Relaxed surfaces of Zr2Rh3Si4 (Cmce)

Miller indices refer to the conventional cell with roughly a = 5.5 Å, b = 14.4 Å, c = 7.0 Å. A slab's termination, or an adsorbate's site, needn't be the most stable one. Unless it was free, the lattice is the bulk crystal's, which may come from another functional.

A (101) slab (30 Rh, 40 Si and 20 Zr atoms), relaxed in r2SCAN with the first 22 atoms held:
90
Lattice="8.8203 0 0 0 14.2665 0 0 0 24.417" pbc="T T F"
Zr 4.95 5.71 10.49
Zr 0.54 8.556 10.49
Zr 2.188 1.423 11.785
Zr 6.598 12.843 11.785
Si 7.002 4.594 12.102
Si 2.592 9.672 12.102
Si 4.933 0.894 12.208
Rh 4.933 3.294 12.208
Rh 0.523 3.839 12.208
Si 0.523 6.239 12.208
Rh 2.728 7.133 12.208
Rh 7.138 7.133 12.208
Si 4.933 8.028 12.208
Rh 4.933 10.428 12.208
Rh 0.523 10.972 12.208
Si 0.523 13.372 12.208
Si 2.864 4.594 12.315
Si 7.274 9.672 12.315
Zr 7.678 1.423 12.632
Zr 3.268 12.843 12.632
Zr 4.915 5.71 13.927
Zr 0.505 8.556 13.927
Si 8.488 0.686 7.597
Si 4.078 13.581 7.597
Zr 5.743 1.624 7.748
Zr 1.333 12.643 7.748
Si 1.696 4.692 7.788
Si 6.106 9.574 7.788
Si 6.586 4.423 7.868
Si 3.555 6.438 7.936
Si 7.965 7.828 7.936
Si 2.176 9.844 7.868
Rh 8.627 3.194 8.041
Rh 5.896 6.711 8.032
Rh 1.486 7.556 8.032
Rh 4.216 11.072 8.041
Rh 4.248 4.143 8.156
Rh 8.658 10.124 8.156
Zr 2.261 1.39 8.407
Zr 6.671 12.876 8.407
Zr 8.338 5.613 9.661
Zr 3.928 8.654 9.661
Si 4.232 2.559 9.98
Rh 6.624 3.261 10.045
Rh 2.148 3.876 10.01
Si 2.173 6.304 10.014
Si 6.583 7.962 10.014
Rh 6.558 10.391 10.01
Rh 2.214 11.006 10.045
Si 8.642 11.707 9.98
Rh 8.816 0.022 10.052
Si 6.614 0.857 10.145
Si 2.204 13.41 10.145
Rh 4.406 14.245 10.052
Si 0.124 2.481 10.214
Si 4.534 11.785 10.214
Si 0.921 2.481 14.203
Si 5.331 11.785 14.203
Si 3.251 0.857 14.272
Si 7.662 13.41 14.272
Rh 1.049 0.022 14.365
Si 5.634 2.559 14.437
Rh 3.241 3.261 14.372
Rh 7.717 3.876 14.407
Si 7.693 6.304 14.403
Si 3.283 7.962 14.403
Rh 3.307 10.391 14.407
Rh 7.651 11.006 14.372
Si 1.224 11.707 14.437
Rh 5.459 14.245 14.365
Zr 1.528 5.613 14.755
Zr 5.938 8.654 14.755
Zr 7.604 1.39 16.01
Zr 3.194 12.876 16.01
Rh 5.617 4.143 16.261
Rh 1.207 10.124 16.261
Rh 1.239 3.194 16.376
Rh 3.969 6.711 16.385
Rh 8.379 7.556 16.385
Rh 5.649 11.072 16.376
Si 3.28 4.423 16.549
Si 6.31 6.438 16.481
Si 1.9 7.828 16.481
Si 7.69 9.844 16.549
Si 8.17 4.692 16.629
Si 3.76 9.574 16.629
Zr 4.122 1.624 16.669
Zr 8.532 12.643 16.669
Si 1.377 0.686 16.82
Si 5.787 13.581 16.82

A (010) slab (12 Rh, 16 Si and 8 Zr atoms), relaxed in r2SCAN with the first 14 atoms held:
36
Lattice="5.4479 0 0 0 6.9367 0 0 0 28.1506" pbc="T T F"
Si 0 0.173 11.462
Si 2.724 3.296 11.462
Rh 1.362 5.203 12.217
Rh 4.086 5.203 12.217
Rh 1.362 1.734 12.762
Rh 4.086 1.734 12.762
Si 0 3.641 13.517
Si 2.724 6.764 13.517
Zr 2.724 4.155 14.633
Zr 0 6.25 14.633
Si 1.362 1.734 15.162
Si 4.086 1.734 15.162
Rh 2.724 0 16.056
Rh 0 3.468 16.056
Zr 0 4.132 7.746
Zr 2.724 6.273 7.746
Si 1.362 1.734 7.91
Si 4.086 1.734 7.91
Rh 0 0.052 8.928
Rh 2.724 3.417 8.928
Si 1.362 5.203 9.83
Si 4.086 5.203 9.83
Zr 2.724 0.652 10.398
Zr 0 2.816 10.398
Si 1.362 5.203 16.966
Si 4.086 5.203 16.966
Zr 0 0.713 17.421
Zr 2.724 2.756 17.421
Si 2.724 0.126 18.601
Si 0 3.343 18.601
Rh 1.362 5.203 19.342
Rh 4.086 5.203 19.342
Rh 1.362 1.734 19.752
Rh 4.086 1.734 19.752
Si 2.724 3.586 20.39
Si 0 6.819 20.39

A (111) slab (18 Rh, 24 Si and 12 Zr atoms), relaxed in r2SCAN with the first 20 atoms held:
54
Lattice="7.6357 0 0 -1.9435 8.6035 0 0 0 26.9395" pbc="T T F"
Si 6.235 0.616 11.233
Si -0.35 3.253 11.603
Rh 0.972 1.291 11.861
Rh 0 5.593 11.861
Si 0.35 7.932 12.118
Si 3.344 1.966 12.489
Si 2.372 5.989 12.693
Rh 2.592 8.439 12.808
Rh 4.072 4.252 12.965
Zr 5.334 7.351 13.097
Si 6.314 4.759 13.655
Zr 6.306 1.943 13.909
Zr 1.33 3.65 13.916
Si 1.321 0.834 14.17
Zr 0.358 6.845 14.728
Rh 3.563 1.341 14.86
Rh 3.101 5.757 15.017
Si 3.32 8.207 15.132
Si 4.292 3.627 15.336
Si 5.342 6.264 15.707
Si 1.498 0.608 7.702
Rh 0.729 7.141 7.868
Si 1.931 5.125 7.967
Rh 2.348 2.831 8.052
Si 3.21 7.306 8.339
Si 4.621 2.717 8.499
Rh 6.088 0.896 8.923
Rh 4.26 5.043 8.858
Zr -0.538 4.372 9.062
Si 0.634 1.856 9.516
Zr -1.37 7.543 9.807
Zr 3.365 0.616 9.899
Si 1.251 6.449 10.031
Zr 2.298 3.892 10.642
Rh 3.509 6.985 10.696
Rh 5.072 2.757 10.875
Si 5.216 5.248 11.061
Rh -0.966 4.297 16.001
Rh 5.645 8.595 16.006
Si 0.316 2.332 16.144
Si 1.369 4.951 16.557
Si 2.38 0.323 16.666
Rh 2.524 2.798 16.914
Rh 2.168 7.234 17.065
Zr 5.321 1.782 17.29
Zr 4.229 5.025 17.874
Zr -0.629 6.635 17.951
Si 4.455 7.905 18.234
Si -0.762 3.889 18.477
Zr 0.654 1.362 18.676
Rh 3.2 0.489 18.849
Rh 1.578 4.609 18.861
Si 3.207 2.825 19.237
Si 2.027 6.878 19.41

A (001) slab (24 Rh, 32 Si and 16 Zr atoms), relaxed in r2SCAN with the first 26 atoms held:
72
Lattice="5.4479 0 0 0 14.2665 0 0 0 28.8734" pbc="T T F"
Rh 1.362 3.839 12.703
Rh 4.086 3.839 12.703
Si 1.362 6.239 12.703
Si 4.086 6.239 12.703
Rh 1.362 10.972 12.703
Rh 4.086 10.972 12.703
Si 1.362 13.372 12.703
Si 4.086 13.372 12.703
Zr 2.724 1.423 13.75
Zr 0 8.556 13.75
Si 0 2.539 14.264
Si 2.724 9.672 14.264
Rh 0 0 14.437
Rh 2.724 7.133 14.437
Si 2.724 4.594 14.61
Si 0 11.727 14.61
Zr 0 5.71 15.123
Zr 2.724 12.843 15.123
Si 1.362 0.894 16.171
Si 4.086 0.894 16.171
Rh 1.362 3.294 16.171
Rh 4.086 3.294 16.171
Si 1.362 8.028 16.171
Si 4.086 8.028 16.171
Rh 1.362 10.428 16.171
Rh 4.086 10.428 16.171
Rh 0 13.684 7.681
Si 2.724 4.422 7.872
Si 0 11.436 7.854
Zr 0 5.666 8.327
Zr 2.724 12.802 8.344
Si 1.243 0.882 9.126
Si 4.205 0.882 9.126
Si 1.46 7.896 9.083
Si 3.988 7.896 9.083
Rh 1.333 3.29 9.396
Rh 4.115 3.29 9.396
Rh 1.401 10.32 9.355
Rh 4.047 10.32 9.355
Zr 2.724 5.633 10.372
Zr 0 12.687 10.385
Si 2.724 11.708 10.829
Rh 2.724 0.006 10.884
Si 0 4.649 10.874
Rh 0 7.195 10.966
Si 2.724 2.469 11.156
Si 0 9.632 11.155
Zr 0 1.37 11.647
Zr 2.724 8.513 11.604
Zr 2.724 5.764 17.227
Zr 0 12.887 17.269
Si 0 4.664 17.718
Si 2.724 11.768 17.718
Rh 2.724 14.204 17.907
Si 2.724 2.484 18
Rh 0 7.127 17.99
Si 0 9.692 18.044
Zr 0 1.501 18.501
Zr 2.724 8.713 18.488
Rh 1.391 3.844 19.478
Rh 4.057 3.844 19.478
Rh 1.323 11.08 19.518
Rh 4.125 11.08 19.518
Si 1.481 6.251 19.747
Si 3.967 6.251 19.747
Si 1.264 13.504 19.79
Si 4.184 13.504 19.79
Zr 2.724 1.467 20.546
Zr 0 8.598 20.53
Si 0 2.712 21.001
Si 2.724 9.964 21.019
Rh 2.724 7.716 21.192
